Relaxed surfaces of MgCo2O4 (P2/m)

Miller indices refer to the conventional cell with roughly a = 4.9 Å, b = 2.9 Å, c = 4.9 Å, beta = 109.5°. A slab's termination, or an adsorbate's site, needn't be the most stable one. Unless it was free, the lattice is the bulk crystal's, which may come from another functional.

A (111) slab (12 Co, 6 Mg and 24 O atoms), relaxed in r2SCAN:
42
Lattice="5.5692 0 0 0.1437 5.7451 0 0 0 24.7076" pbc="T T F"
O 4.254 3.956 7.029
Co 0.097 2.804 7.336
Co 2.907 2.768 7.337
O 1.575 4.06 7.297
Mg 3.107 5.576 7.288
O 1.54 1.462 7.377
O 4.257 1.453 7.423
O 0.106 2.686 9.219
O 2.827 2.654 9.163
Co 1.449 1.373 9.3
Co 4.235 1.387 9.317
Mg 1.513 4.287 9.289
O 2.814 0.07 9.4
O 0.057 0.101 9.453
O 1.382 1.292 11.195
Co 2.784 0.003 11.341
Co 5.566 0.003 11.342
O 4.216 1.321 11.289
Mg 0.076 2.874 11.348
O 1.495 4.431 11.409
O 4.327 4.46 11.472
O 5.64 5.653 13.235
O 2.903 5.682 13.298
Mg 4.177 1.494 13.36
O 5.607 3.046 13.418
Co 1.47 4.364 13.367
Co 4.257 4.364 13.366
O 2.872 3.075 13.513
O 1.44 4.297 15.307
O 4.197 4.267 15.255
Mg 2.741 0.08 15.419
Co 2.805 2.994 15.408
Co 5.588 2.981 15.39
O 1.427 1.713 15.545
O 4.148 1.682 15.489
O 2.714 2.905 17.331
O 5.566 2.914 17.285
O 2.679 0.307 17.411
Co 1.347 1.599 17.37
Co 4.157 1.563 17.372
Mg 1.291 4.537 17.42
O 5.569 0.411 17.679

A (10-1) slab (16 Co, 8 Mg and 32 O atoms), relaxed in r2SCAN:
56
Lattice="2.8505 0 0 0 11.5135 0 0 0 30.2448" pbc="T T F"
O 1.425 1.111 7.194
Co 0 11.43 7.242
O 1.425 10.192 7.335
O 0 5.747 8.995
Mg 1.425 1.535 9.12
O 0 11.406 9.085
O 0 3.135 9.22
Co 1.425 4.494 9.197
Co 1.425 10.1 9.189
Mg 1.425 7.164 9.344
O 0 8.731 9.298
Co 0 3.096 11.12
O 1.425 4.333 11.065
O 1.425 10.001 11.132
O 1.425 1.846 11.179
Co 0 8.759 11.201
O 1.425 7.508 11.31
O 0 3.046 13.013
Co 1.425 1.713 13.092
O 0 8.758 13.094
Mg 1.425 10.327 13.125
O 0 0.396 13.186
Mg 1.425 4.575 13.185
Co 1.425 7.441 13.199
O 0 6.106 13.284
O 1.425 1.621 15.002
Co 0 0.373 15.072
O 1.425 7.33 15.102
O 1.425 10.638 15.143
O 1.425 4.834 15.243
Co 0 6.083 15.173
O 0 0.349 16.961
Co 1.425 10.528 17.046
Mg 1.425 1.88 17.059
O 0 6.06 17.059
Mg 1.425 7.642 17.12
O 0 3.409 17.232
Co 1.425 4.743 17.153
O 0 9.211 17.151
O 1.425 10.461 18.935
Co 0 9.21 19.044
Co 0 3.359 19.125
O 1.425 4.609 19.065
O 1.425 7.968 19.112
O 1.425 2.123 19.18
O 0 9.238 20.946
Mg 1.425 10.805 20.901
Co 1.425 1.961 21.048
O 0 3.321 21.024
Mg 1.425 4.92 21.125
Co 1.425 7.869 21.056
O 0 0.708 21.25
O 0 6.563 21.16
O 1.425 7.777 22.91
Co 0 6.539 23.003
O 1.425 5.345 23.051

A (10-2) slab (20 Co, 10 Mg and 40 O atoms), relaxed in r2SCAN:
70
Lattice="5.7011 0 0 0 9.336 0 0 0 26.4895" pbc="T T F"
Co 4.276 2.333 7.556
O 3.003 3.473 7.594
O 5.549 3.473 7.594
O 1.425 8.183 7.93
O 4.276 8.17 7.922
Co 0.016 9.296 8.32
Co 2.834 9.296 8.32
Mg 4.276 4.828 8.354
Mg 1.425 3.075 8.626
O 1.425 1.128 8.845
O 4.276 1.141 8.828
O 2.899 6.14 9.153
O 5.653 6.14 9.153
Co 1.425 7.271 9.576
Co 4.276 7.327 9.626
O 2.852 8.595 10.035
O 5.7 8.595 10.035
O 4.276 4.065 10.339
O 1.425 4.027 10.364
Mg 1.425 0.526 10.825
Mg 4.276 0.567 10.831
Co 2.854 5.229 10.786
Co 5.698 5.229 10.786
O 1.425 6.38 11.27
O 4.276 6.376 11.305
O 0.003 1.927 11.542
O 2.848 1.927 11.542
Co 1.425 3.166 12.044
Co 4.276 3.173 12.024
O 0.002 4.396 12.499
O 2.849 4.396 12.499
O 1.425 9.271 12.78
O 4.276 9.278 12.764
Co 0 1.098 13.245
Co 2.851 1.098 13.245
Mg 1.425 5.781 13.23
Mg 4.276 5.751 13.26
O 1.425 2.254 13.726
O 4.276 2.261 13.709
O 2.852 7.136 13.99
O 5.699 7.136 13.99
Co 4.276 8.365 14.445
Co 1.425 8.358 14.466
O 2.853 0.268 14.948
O 5.698 0.268 14.948
O 1.425 5.156 15.184
O 4.276 5.152 15.219
Mg 1.425 1.629 15.658
Mg 4.276 1.67 15.665
Co 0.003 6.302 15.703
Co 2.847 6.302 15.703
O 4.276 7.505 16.125
O 1.425 7.467 16.151
O 0.001 2.937 16.455
O 2.85 2.937 16.455
Co 1.425 4.204 16.863
Co 4.276 4.261 16.914
O 0.048 5.392 17.337
O 2.803 5.392 17.337
O 4.276 1.068 17.645
O 1.425 1.055 17.661
Mg 4.276 8.457 17.863
Mg 1.425 6.703 18.135
Co 2.867 2.235 18.169
Co 5.685 2.235 18.169
O 4.276 3.349 18.56
O 1.425 3.362 18.567
O 0.152 8.059 18.896
O 2.698 8.059 18.896
Co 1.425 9.199 18.933

A (20-1) slab (20 Co, 10 Mg and 40 O atoms), relaxed in r2SCAN:
70
Lattice="5.7011 0 0 0 9.6536 0 0 0 26.089" pbc="T T F"
O 2.938 0.271 7.594
O 5.614 0.271 7.594
O 1.425 5.517 7.84
O 4.276 5.509 7.851
Co 4.276 8.732 7.911
Co 0.023 4.451 8.325
Co 2.828 4.451 8.325
Co 1.425 9.127 8.29
Mg 4.276 1.427 8.583
O 1.425 3.308 8.888
O 4.276 3.3 8.888
O 2.868 7.918 8.97
O 5.683 7.918 8.97
Mg 1.425 6.577 9.532
Mg 4.276 6.549 9.587
O 1.425 0.215 10.017
O 0 5.074 10.059
O 2.851 5.074 10.059
O 4.276 0.379 10.264
Co 1.425 3.937 10.661
Co 4.276 3.941 10.684
Co 2.858 8.813 10.658
Co 5.694 8.813 10.658
O 1.425 7.691 11.244
O 0 2.774 11.314
O 2.851 2.774 11.314
O 4.276 7.722 11.274
Mg 1.425 1.343 11.843
Mg 4.276 1.33 12.007
O 1.425 4.643 12.448
O 0.03 9.538 12.419
O 2.821 9.538 12.419
O 4.276 4.654 12.466
Co 0 3.547 13.045
Co 2.851 3.547 13.045
Co 1.425 8.367 13.038
Co 4.276 8.379 13.051
O 1.425 2.439 13.623
O 4.276 2.45 13.641
O 2.88 7.209 13.67
O 5.671 7.209 13.67
Mg 1.425 5.763 14.082
Mg 4.276 5.75 14.246
O 0 4.319 14.775
O 2.85 4.319 14.775
O 1.425 9.025 14.815
O 4.276 9.055 14.845
Co 1.425 3.152 15.405
Co 4.276 3.156 15.428
Co 0.007 7.934 15.431
Co 2.843 7.934 15.431
O 1.425 6.714 15.825
O 0 2.019 16.03
O 2.85 2.019 16.03
O 4.276 6.878 16.072
Mg 1.425 0.544 16.502
Mg 4.276 0.516 16.557
O 0.018 8.828 17.119
O 2.833 8.828 17.119
O 1.425 3.793 17.201
O 4.276 3.785 17.201
Mg 1.425 5.666 17.506
Co 2.874 2.643 17.764
Co 5.678 2.643 17.764
Co 4.276 7.62 17.799
O 1.425 1.584 18.238
O 4.276 1.576 18.249
Co 1.425 8.015 18.178
O 0.087 6.822 18.495
O 2.763 6.822 18.495
